Relaxed crystal structures

IrTe2 (P-3m1), relaxed in r2SCAN:
{"group": "P-3m1", "cell": {"a": 3.958, "c": 5.544}, "sites": [["Ir", "1a", 0, 0, 0], ["Te", "2d", "1/3", "2/3", 0.2462]]}

IrTe2 (P-1), relaxed in r2SCAN:
{"group": "P-1", "cell": {"a": 4.01, "b": 6.939, "c": 8.802, "alpha": 99.56, "beta": 86.31, "gamma": 72.47}, "sites": [["Ir", "1a", 0, 0, 0], ["Ir", "2i", 0.2509, 0.3657, 0.3539], ["Te", "2i", 0.3516, 0.2703, 0.0404], ["Te", "2i", 0.9101, 0.0837, 0.3081], ["Te", "2i", 0.6256, 0.6253, 0.355]]}

RhIr2Te6 (P-1), relaxed in r2SCAN:
{"group": "P-1", "cell": {"a": 4.009, "b": 6.957, "c": 8.779, "alpha": 99.62, "beta": 86.21, "gamma": 72.42}, "sites": [["Rh", "1a", 0, 0, 0], ["Ir", "2i", 0.2477, 0.3672, 0.3548], ["Te", "2i", 0.351, 0.2692, 0.0407], ["Te", "2i", 0.9082, 0.0856, 0.3089], ["Te", "2i", 0.6221, 0.6259, 0.3548]]}

IrTe2 (P-1), relaxed in r2SCAN:
{"group": "P-1", "cell": {"a": 4.001, "b": 6.86, "c": 11.597, "alpha": 90.79, "beta": 96.73, "gamma": 72.86}, "sites": [["Ir", "2i", 0.2274, 0.1341, 0.1294], ["Ir", "2i", 0.6712, 0.406, 0.3894], ["Te", "2i", 0.6038, 0.3972, 0.1546], ["Te", "2i", 0.3049, 0.1348, 0.3582], ["Te", "2i", 0.0494, 0.6674, 0.3911], ["Te", "2i", 0.8531, 0.8689, 0.1022]]}

IrSe2 (C2/m), relaxed in r2SCAN:
{"group": "C2/m", "cell": {"a": 18.618, "b": 3.754, "c": 5.025, "beta": 90.02}, "sites": [["Ir", "2a", 0, 0, 0], ["Ir", "4i", 0.3406, 0, 0.5071], ["Se", "4i", 0.1219, 0, 0.2063], ["Se", "4i", 0.2189, 0, 0.7376], ["Se", "4i", 0.457, 0, 0.2857]]}

IrTeSe (Pnma), relaxed in r2SCAN:
{"group": "Pnma", "cell": {"a": 12.945, "b": 3.883, "c": 5.208}, "sites": [["Ir", "4c", 0.1387, 0.25, 0.0201], ["Te", "4c", 0.949, 0.25, 0.2436], ["Se", "4c", 0.8051, 0.25, 0.708]]}

IrTe2 (Pnma), relaxed in r2SCAN:
{"group": "Pnma", "cell": {"a": 13.492, "b": 4.018, "c": 5.429}, "sites": [["Ir", "4c", 0.1341, 0.25, 0.0178], ["Te", "4c", 0.9496, 0.25, 0.2338], ["Te", "4c", 0.8071, 0.25, 0.7031]]}

Ir3Te4Se2 (P-1), relaxed in r2SCAN:
{"group": "P-1", "cell": {"a": 3.902, "b": 6.85, "c": 8.632, "alpha": 99.53, "beta": 86.97, "gamma": 72.18}, "sites": [["Ir", "1a", 0, 0, 0], ["Ir", "2i", 0.2453, 0.3713, 0.3609], ["Te", "2i", 0.3424, 0.2794, 0.0429], ["Te", "2i", 0.9117, 0.0821, 0.314], ["Se", "2i", 0.6289, 0.6148, 0.3608]]}

RhIr2Te4Se2 (C2/m), relaxed in PBEsol:
{"group": "C2/m", "cell": {"a": 19.404, "b": 3.942, "c": 5.173, "beta": 87.92}, "sites": [["Rh", "2a", 0, 0, 0], ["Ir", "4i", 0.3448, 0, 0.4913], ["Te", "4i", 0.1171, 0, 0.2211], ["Te", "4i", 0.2181, 0, 0.7511], ["Se", "4i", 0.4595, 0, 0.2745]]}

RhIr2Te2Se4 (C2/m), relaxed in PBEsol:
{"group": "C2/m", "cell": {"a": 18.969, "b": 3.84, "c": 4.997, "beta": 89.97}, "sites": [["Rh", "2a", 0, 0, 0], ["Ir", "4i", 0.3456, 0, 0.5091], ["Se", "4i", 0.1173, 0, 0.2101], ["Te", "4i", 0.2176, 0, 0.7543], ["Se", "4i", 0.4596, 0, 0.2854]]}

RhIr2Te5Se (Cm), relaxed in r2SCAN:
{"group": "Cm", "cell": {"a": 19.806, "b": 3.994, "c": 5.319, "beta": 89.25}, "sites": [["Rh", "2a", 0, 0, 0], ["Ir", "2a", 0.3453, 0, 0.4923], ["Ir", "2a", 0.6599, 0, 0.4873], ["Te", "2a", 0.1208, 0, 0.2037], ["Te", "2a", 0.8825, 0, 0.779], ["Te", "2a", 0.2208, 0, 0.7293], ["Te", "2a", 0.7857, 0, 0.2457], ["Se", "2a", 0.4586, 0, 0.2796], ["Te", "2a", 0.5423, 0, 0.7112]]}
